Relaxed structures from a DFT study of In on Se's site in free-standing monolayer InSe

They can include metastable forms and reference structures, such as a clean host or a free molecule. Learned potentials proposed many of the starting structures, and made any amorphous part.

A slab (In73Se71, charge -1), relaxed in rev-vdW-DF2:
144
Lattice="24.2958 0 0 -12.1479 21.0408 0 0 0 21" pbc="T T F"
Se 0.088 2.288 7.157
Se 4.049 2.36 7.197
Se 2.026 5.885 7.18
Se 6.088 5.852 7.224
Se 8.114 9.35 7.234
Se -0.005 9.367 7.246
Se 4.051 9.38 7.22
Se 10.132 12.847 7.234
Se 2.009 12.873 7.245
Se 6.064 12.864 7.216
Se 8.075 16.35 7.219
Se 12.149 16.349 7.224
Se 4.028 16.371 7.245
Se -10.142 19.862 7.196
Se -6.084 19.878 7.23
Se 6.058 19.868 7.245
Se 10.088 19.85 7.179
Se 12.164 2.346 7.279
Se 16.232 2.341 7.289
Se 20.287 2.312 7.269
Se 8.102 2.352 7.26
Se -1.982 5.823 7.269
Se 10.147 5.842 7.261
Se 14.206 5.834 7.284
Se 18.264 5.821 7.293
Se -4.035 9.32 7.29
Se 12.173 9.337 7.261
Se 16.223 9.329 7.284
Se -6.073 12.841 7.28
Se 14.187 12.84 7.261
Se -2.04 12.868 7.257
Se -8.108 16.356 7.261
Se -4.069 16.373 7.26
Se -0.022 16.378 7.256
Se -2.041 19.885 7.26
Se 2.008 19.881 7.257
In 4.008 0.025 8.474
In 8.068 0.01 8.54
In -1.897 3.433 8.517
In 6.038 3.508 8.517
In 0.038 7.017 8.544
In 4.037 7.019 8.484
In 8.102 7.01 8.527
In -2.016 10.526 8.55
In 2.023 10.527 8.527
In 6.079 10.528 8.508
In 10.136 10.513 8.529
In -0.014 14.037 8.54
In 4.045 14.03 8.524
In 8.095 14.019 8.507
In 12.153 14.026 8.527
In -2.047 17.547 8.546
In 2.01 17.542 8.54
In 6.067 17.533 8.526
In 10.112 17.542 8.483
In -10.142 17.566 8.517
In -6.097 17.556 8.54
In 4.049 21.031 8.549
In 8.115 21.007 8.543
In 12.134 0.002 8.553
In 2.027 3.544 8.574
In 10.124 3.507 8.557
In 14.202 3.495 8.573
In 18.291 3.476 8.582
In -3.988 6.969 8.583
In 12.171 7.002 8.556
In 16.242 6.988 8.574
In -6.049 10.502 8.574
In 14.194 10.507 8.556
In -8.098 14.028 8.558
In -4.058 14.038 8.554
In 12.116 21.021 8.57
In 8.032 0.024 11.347
In 3.941 0.063 11.278
In -1.475 3.187 11.308
In 5.971 3.527 11.326
In 8.105 7.01 11.333
In 4.072 7.071 11.287
In 2.026 10.533 11.335
In 6.088 10.542 11.311
In 10.139 10.511 11.335
In -0.02 14.042 11.347
In 4.043 14.031 11.331
In 8.086 14.004 11.311
In 12.155 14.024 11.333
In 2.001 17.543 11.347
In 6.063 17.526 11.335
In 10.084 17.485 11.286
In -6.128 17.58 11.347
In 14.102 17.615 11.327
In 12.115 0.005 11.359
In 23.96 0.261 11.412
In 10.101 3.505 11.364
In 14.215 3.491 11.38
In 18.369 3.461 11.391
In 1.632 3.665 11.417
In -3.935 6.907 11.392
In 0.026 7.041 11.36
In 12.175 6.998 11.362
In 16.258 6.979 11.381
In -6.04 10.492 11.381
In -2.025 10.538 11.354
In 14.199 10.505 11.363
In -8.109 14.048 11.364
In -4.07 14.052 11.359
In -2.063 17.556 11.353
In 4.033 21.032 11.354
In 8.086 21.004 11.359
Se 3.86 2.406 12.54
Se -10.279 20.006 12.538
Se 12.147 2.343 12.645
Se 16.262 2.326 12.643
Se 20.465 2.314 12.582
Se 8.034 2.366 12.622
Se -1.894 5.664 12.582
Se 6.066 5.869 12.608
Se 10.13 5.851 12.64
Se -4.006 9.3 12.643
Se 12.16 9.344 12.639
Se -0.003 9.392 12.641
Se 4.078 9.401 12.607
Se 8.103 9.356 12.611
Se 14.17 12.85 12.64
Se -6.08 12.857 12.646
Se -2.045 12.883 12.644
Se 2.013 12.876 12.622
Se 6.068 12.861 12.62
Se 10.121 12.853 12.611
Se 8.069 16.315 12.606
Se -8.156 16.409 12.622
Se -4.097 16.399 12.637
Se -0.031 16.383 12.634
Se 4.028 16.365 12.622
Se 12.122 16.361 12.607
Se -6.176 19.931 12.608
Se -2.079 19.896 12.637
Se 1.993 19.876 12.644
Se 6.036 19.853 12.64
Se 14.203 5.836 12.659
Se 18.284 5.808 12.671
Se 2.098 6.021 12.663
Se 16.22 9.33 12.659
Se 10.007 19.72 12.661
In 0.51 2.039 13.843
